Relaxed structures: TiAl(101) on Al2O3(11−20) (corundum structure)

The metal film is strained to fit the substrate, and the learned potential PET-MAD placed it. DFT then relaxed the substrate's upper half and the film's two nearest planes, with the rest of the film rigid.

The substrate's slab alone (48 Al and 72 O atoms), relaxed in r2SCAN+rVV10:
120
Lattice="-6.9858 0 0 -1.5619 -15.2819 0 0 0 28.6796" pbc="T T F"
O -2.789 -10.191 5.5
O -2.269 -5.097 5.5
O -1.748 -0.003 5.5
O -5.565 -13.473 5.752
O -7.517 -11.997 5.753
O -5.045 -8.379 5.752
O -6.997 -6.903 5.753
O -4.524 -3.285 5.752
O -6.476 -1.809 5.753
Al -3.954 -13.955 6.387
Al -2.144 -11.52 6.388
Al -3.434 -8.861 6.387
Al -1.623 -6.426 6.388
Al -2.913 -3.767 6.387
Al -1.103 -1.332 6.388
Al -7.303 -13.675 6.475
Al -5.78 -11.796 6.476
Al -6.782 -8.582 6.475
Al -5.259 -6.702 6.476
Al -6.262 -3.488 6.475
Al -4.738 -1.608 6.476
O -2.079 -13.505 7.043
O -4.019 -11.966 7.046
O -1.558 -8.411 7.043
O -3.499 -6.872 7.046
O -1.038 -3.317 7.043
O -2.978 -1.778 7.046
O -6.281 -10.188 7.277
O -5.76 -5.094 7.277
O -5.24 0 7.277
O -6.542 -12.735 7.971
O -6.021 -7.641 7.971
O -5.501 -2.547 7.971
O -4.306 -14.521 8.097
O -1.791 -10.949 8.097
O -3.785 -9.427 8.097
O -1.271 -5.855 8.097
O -3.264 -4.333 8.097
O -0.75 -0.761 8.097
Al -5.968 -14.261 8.821
Al -2.501 -14.218 8.76
Al -3.596 -11.252 8.76
Al -7.115 -11.209 8.82
Al -5.447 -9.167 8.821
Al -1.98 -9.124 8.76
Al -3.076 -6.158 8.76
Al -6.594 -6.115 8.82
Al -4.927 -4.073 8.821
Al -1.46 -4.03 8.76
Al -2.555 -1.064 8.76
Al -6.073 -1.021 8.82
O -7.792 -14.501 9.521
O -5.29 -10.968 9.521
O -7.271 -9.407 9.521
O -4.769 -5.874 9.521
O -6.751 -4.314 9.521
O -4.249 -0.78 9.521
O -3.048 -12.735 9.713
O -2.527 -7.641 9.713
O -2.007 -2.547 9.713
O -2.788 -10.188 10.282
O -2.267 -5.094 10.282
O -1.747 0 10.282
O -5.551 -13.522 10.479
O -7.531 -11.948 10.479
O -5.031 -8.428 10.479
O -7.011 -6.854 10.479
O -4.51 -3.334 10.479
O -6.49 -1.76 10.479
Al -7.375 -13.758 11.158
Al -3.855 -13.8 11.224
Al -5.707 -11.712 11.157
Al -2.242 -11.671 11.224
Al -6.854 -8.664 11.158
Al -3.334 -8.706 11.224
Al -5.187 -6.618 11.157
Al -1.721 -6.577 11.224
Al -6.334 -3.57 11.158
Al -2.814 -3.612 11.224
Al -4.666 -1.524 11.157
Al -1.201 -1.483 11.224
O -2.053 -13.497 11.88
O -4.044 -11.973 11.88
O -1.532 -8.403 11.88
O -3.523 -6.88 11.88
O -1.011 -3.309 11.88
O -3.003 -1.786 11.88
O -6.281 -10.188 12.009
O -5.76 -5.094 12.009
O -5.24 0 12.009
O -6.541 -12.735 12.713
O -6.021 -7.641 12.713
O -5.5 -2.547 12.713
O -4.278 -14.513 12.938
O -1.819 -10.958 12.94
O -3.757 -9.419 12.938
O -1.299 -5.864 12.94
O -3.236 -4.325 12.938
O -0.778 -0.77 12.94
Al -6.039 -14.341 13.506
Al -7.043 -11.13 13.507
Al -5.519 -9.247 13.506
Al -6.522 -6.036 13.507
Al -4.998 -4.153 13.506
Al -6.001 -0.942 13.507
Al -2.404 -14.067 13.594
Al -3.692 -11.405 13.595
Al -1.883 -8.973 13.594
Al -3.172 -6.311 13.595
Al -1.362 -3.88 13.594
Al -2.651 -1.217 13.595
O -7.779 -14.547 14.23
O -5.303 -10.924 14.23
O -7.258 -9.453 14.23
O -4.782 -5.83 14.23
O -6.737 -4.359 14.23
O -4.262 -0.736 14.23
O -3.048 -12.736 14.48
O -2.528 -7.643 14.48
O -2.007 -2.549 14.48

The strained film alone (32 Al and 32 Ti atoms), relaxed in r2SCAN+rVV10:
64
Lattice="-6.9858 0 0 -1.5619 -15.2819 0 0 0 28.6796" pbc="T T F"
Al -1.846 -14.793 16.369
Al -6.89 -12.883 16.369
Al -4.948 -10.972 16.369
Al -3.006 -9.062 16.369
Al -1.065 -7.152 16.369
Al -6.109 -5.242 16.369
Al -4.167 -3.332 16.369
Al -2.226 -1.421 16.369
Ti -4.384 -13.886 16.491
Ti -2.443 -11.976 16.491
Ti -7.487 -10.066 16.491
Ti -5.545 -8.155 16.491
Ti -3.603 -6.245 16.491
Ti -1.662 -4.335 16.491
Ti -6.706 -2.425 16.491
Ti -4.764 -0.515 16.491
Al -2.751 -13.53 18.747
Al -7.796 -11.62 18.747
Al -5.854 -9.71 18.747
Al -3.912 -7.8 18.748
Al -1.97 -5.889 18.747
Al -7.014 -3.979 18.747
Al -5.073 -2.069 18.747
Al -3.131 -0.159 18.747
Ti -7.206 -14.472 18.775
Ti -5.264 -12.562 18.775
Ti -3.323 -10.652 18.775
Ti -1.381 -8.742 18.775
Ti -6.425 -6.831 18.775
Ti -4.483 -4.921 18.775
Ti -2.542 -3.011 18.775
Ti -0.6 -1.101 18.775
Ti -3.103 -15.072 21.078
Al -5.625 -14.117 21.078
Ti -8.147 -13.162 21.078
Al -3.683 -12.206 21.078
Ti -6.205 -11.251 21.078
Al -1.741 -10.296 21.078
Ti -4.263 -9.341 21.078
Al -6.785 -8.386 21.078
Ti -2.322 -7.431 21.078
Al -4.844 -6.476 21.078
Ti -7.366 -5.521 21.078
Al -2.902 -4.565 21.078
Ti -5.424 -3.61 21.078
Al -0.96 -2.655 21.078
Ti -3.482 -1.7 21.078
Al -6.004 -0.745 21.078
Al -1.584 -14.79 23.386
Ti -4.107 -13.835 23.386
Al -6.629 -12.88 23.386
Ti -2.165 -11.925 23.386
Al -4.687 -10.97 23.386
Ti -7.209 -10.015 23.386
Al -2.745 -9.06 23.386
Ti -5.267 -8.105 23.386
Al -0.804 -7.15 23.386
Ti -3.326 -6.194 23.386
Al -5.848 -5.239 23.386
Ti -1.384 -4.284 23.386
Al -3.906 -3.329 23.386
Ti -6.428 -2.374 23.386
Al -1.964 -1.419 23.386
Ti -4.486 -0.464 23.386
